Relaxed structures: Fm-3m Th(100) on Fm-3m SrO(100)

1 cell of Th(100) on 1 of SrO(100), with [01-1] along [011]; the film is strained by +2.5% and +2.5% in the plane and −2.0% along its normal. The learned potential PET-MAD placed the film on the substrate, for up to three pairs of terminations. DFT then relaxed up to 6 Å on each side of the interface, with the rest of the substrate held and the rest of the film rigid, and the same atoms of each slab alone.

The interface (O7Sr7Th5), relaxed in r2SCAN+rVV10:
19
Lattice="3.6408 0 0 0 3.6408 0 0 0 40.32" pbc="T T F"
Sr 3.64 0 6.635
O 1.819 1.816 6.706
O 3.639 0.001 9.187
Sr 1.821 1.822 9.185
Sr 0 0 11.767
O 1.82 1.82 11.767
O 0 0 14.341
Sr 1.82 1.82 14.341
Sr 0 0 16.916
O 1.82 1.82 16.916
O 0.002 0 19.488
Sr 1.823 1.82 19.475
Sr 0.004 0 22.027
O 1.825 1.82 22.098
Th 1.825 1.82 24.682
Th 0.006 3.64 27.029
Th 1.827 1.819 29.4
Th 0.005 0.002 31.625
Th 1.829 1.825 33.842

The strained slab of Fm-3m Th(100) alone (Th5), relaxed in r2SCAN+rVV10:
5
Lattice="3.6408 0 0 0 3.6408 0 0 0 22.4" pbc="T T F"
Th 1.832 1.815 6.543
Th 0.012 3.635 8.836
Th 1.832 1.814 11.212
Th 0.011 3.637 13.437
Th 1.834 1.819 15.653
